Relaxed structures: LaMnOTe2

In LaMnOTe2, one Te atom in 12 (3-fold site) was replaced by Sb or I. All runs used one cell of 30 atoms, in which the atoms and the lattice relaxed.

LaMnOTe2 (C2/m), spin-polarized, not the ground state, relaxed in r2SCAN:
{"group": "C2/m", "cell": {"a": 12.3, "b": 4.129, "c": 9.195, "beta": 90.19}, "sites": [["La", "4i", 0.226, 0, 0.6672], ["Mn", "2a", 0, 0, 0], ["Mn", "2d", 0, 0.5, 0.5], ["O", "4i", 0.1734, 0.5, 0.5547], ["Te", "4i", 0.0469, 0, 0.2956], ["Te", "4i", 0.1464, 0.5, 0.9681]]}

Sb substituting for Te (3-fold site) in LaMnOTe2 (C2/m), 1 in 12, spin-polarized, not the ground state, relaxed in r2SCAN:
30
Lattice="6.1504 -6.1813 0.0008 -6.1504 -6.1813 -0.0008 0.0328 0 -9.1659" pbc="T T T"
Mn 0.032 -8.269 -9.16
Mn 0.032 -4.094 -9.16
Te 1.816 -10.34 -8.915
Te 1.807 -6.181 -8.883
Te 1.816 -2.022 -8.915
Te -0.562 -8.268 -6.451
Te -0.562 -4.094 -6.451
Te 5.575 -6.181 -6.425
La 2.79 -8.243 -6.11
La -3.35 -6.181 -6.124
La 2.79 -4.12 -6.11
O -4.003 -8.232 -5.09
O 2.12 -6.181 -5.076
O -4.003 -4.131 -5.09
Mn 0.021 -10.328 -4.56
Mn 0.029 -6.181 -4.581
Mn 0.021 -2.035 -4.56
O 4.023 -8.246 -4.081
O -2.064 -6.181 -4.099
O 4.023 -4.117 -4.081
La -2.746 -8.229 -3.048
La 3.397 -6.181 -3.04
La -2.746 -4.134 -3.048
Te 0.601 -8.281 -2.7
Sb -5.549 -6.181 -2.702
Te 0.601 -4.081 -2.7
Te -1.804 -10.313 -0.302
Te -1.77 -6.181 -0.289
Te -1.804 -2.049 -0.302
Mn 6.124 -6.181 -0.02

Sb substituting for Te (3-fold site) in LaMnOTe2 (C2/m), 1 in 12, spin-polarized, not the ground state, relaxed in PBEsol:
30
Lattice="5.9687 -6.0825 -0.0205 -5.9687 -6.0825 0.0205 0.0635 0 -8.9554" pbc="T T T"
Mn 0.064 -8.125 -8.942
Mn 0.064 -4.04 -8.942
Te 1.782 -10.167 -8.726
Te 1.784 -6.083 -8.686
Te 1.782 -1.998 -8.726
Te 5.384 -6.083 -6.372
Te -0.572 -8.127 -6.326
Te -0.572 -4.038 -6.326
La 2.705 -8.107 -6.033
La -3.283 -6.083 -6.002
La 2.705 -4.058 -6.033
O 2.005 -10.134 -4.964
O 2.038 -6.083 -4.966
O 2.005 -2.031 -4.964
Mn 0.035 -10.168 -4.454
Mn 0.047 -6.083 -4.464
Mn 0.035 -1.997 -4.454
O -1.943 -10.135 -3.996
O -1.952 -6.083 -3.995
O -1.943 -2.03 -3.996
La -2.626 -8.098 -2.919
La 3.342 -6.083 -2.936
La -2.626 -4.067 -2.919
Te 0.649 -8.133 -2.596
Sb -5.339 -6.083 -2.62
Te 0.649 -4.032 -2.596
Te -1.744 -10.134 -0.275
Te -1.717 -6.083 -0.257
Te -1.744 -2.031 -0.275
Mn 5.939 -6.083 -0.069

I substituting for Te (3-fold site) in LaMnOTe2 (C2/m), 1 in 12, spin-polarized, not the ground state, relaxed in r2SCAN:
30
Lattice="6.1014 -6.1907 -0.0624 -6.1014 -6.1907 0.0624 0.1271 0 -9.4175" pbc="T T T"
Mn 6.185 -6.191 -9.294
Te 1.902 -6.191 -9.074
Te 1.885 -10.332 -9.031
Te 1.885 -2.049 -9.031
Te -0.555 -8.223 -6.671
Te -0.555 -4.158 -6.671
Te 5.524 -6.191 -6.603
La 2.806 -8.251 -6.301
La 2.806 -4.13 -6.301
La -3.306 -6.191 -6.216
O -3.938 -8.263 -5.158
O 2.157 -6.191 -5.232
O -3.938 -4.118 -5.158
Mn 0.067 -10.226 -4.792
Mn 0.067 -2.156 -4.792
Mn 0.058 -6.191 -4.704
O 4.081 -8.25 -4.241
O -2.043 -6.191 -4.182
O 4.081 -4.131 -4.241
La 3.396 -6.191 -3.214
La -2.633 -8.281 -3.147
La -2.633 -4.1 -3.147
Te 0.683 -8.271 -2.775
Te 0.683 -4.11 -2.775
I -5.372 -6.191 -2.725
Te -1.773 -10.339 -0.364
Te -1.79 -6.191 -0.383
Te -1.773 -2.043 -0.364
Mn -0.006 -8.256 -0.012
Mn -0.006 -4.125 -0.012

I substituting for Te (3-fold site) in LaMnOTe2 (C2/m), 1 in 12, spin-polarized, not the ground state, relaxed in PBEsol:
30
Lattice="5.9672 -6.1089 -0.0253 -5.9672 -6.1089 0.0253 0.0704 0 -9.0951" pbc="T T T"
Mn 6.021 -6.109 -8.996
Te 1.799 -10.18 -8.772
Te 1.801 -6.109 -8.812
Te 1.799 -2.038 -8.772
Te -0.596 -8.115 -6.477
Te -0.596 -4.103 -6.477
Te 5.364 -6.109 -6.393
La 2.704 -8.142 -6.126
La -3.268 -6.109 -6.084
La 2.704 -4.076 -6.126
O -3.925 -8.154 -5.004
O 2.034 -6.109 -5.04
O -3.925 -4.063 -5.004
Mn 0.029 -10.093 -4.63
Mn 0.029 -2.125 -4.63
Mn 0.028 -6.109 -4.533
O 4.011 -8.142 -4.07
O 4.011 -4.076 -4.07
O -1.981 -6.109 -4.043
La -2.599 -8.17 -2.994
La 3.302 -6.109 -3.022
La -2.599 -4.048 -2.994
Te 0.661 -8.16 -2.64
I -5.273 -6.109 -2.626
Te 0.661 -4.058 -2.64
Te -1.729 -10.193 -0.301
Te -1.742 -6.109 -0.309
Te -1.729 -2.025 -0.301
Mn -0.002 -8.143 -0.009
Mn -0.002 -4.075 -0.009
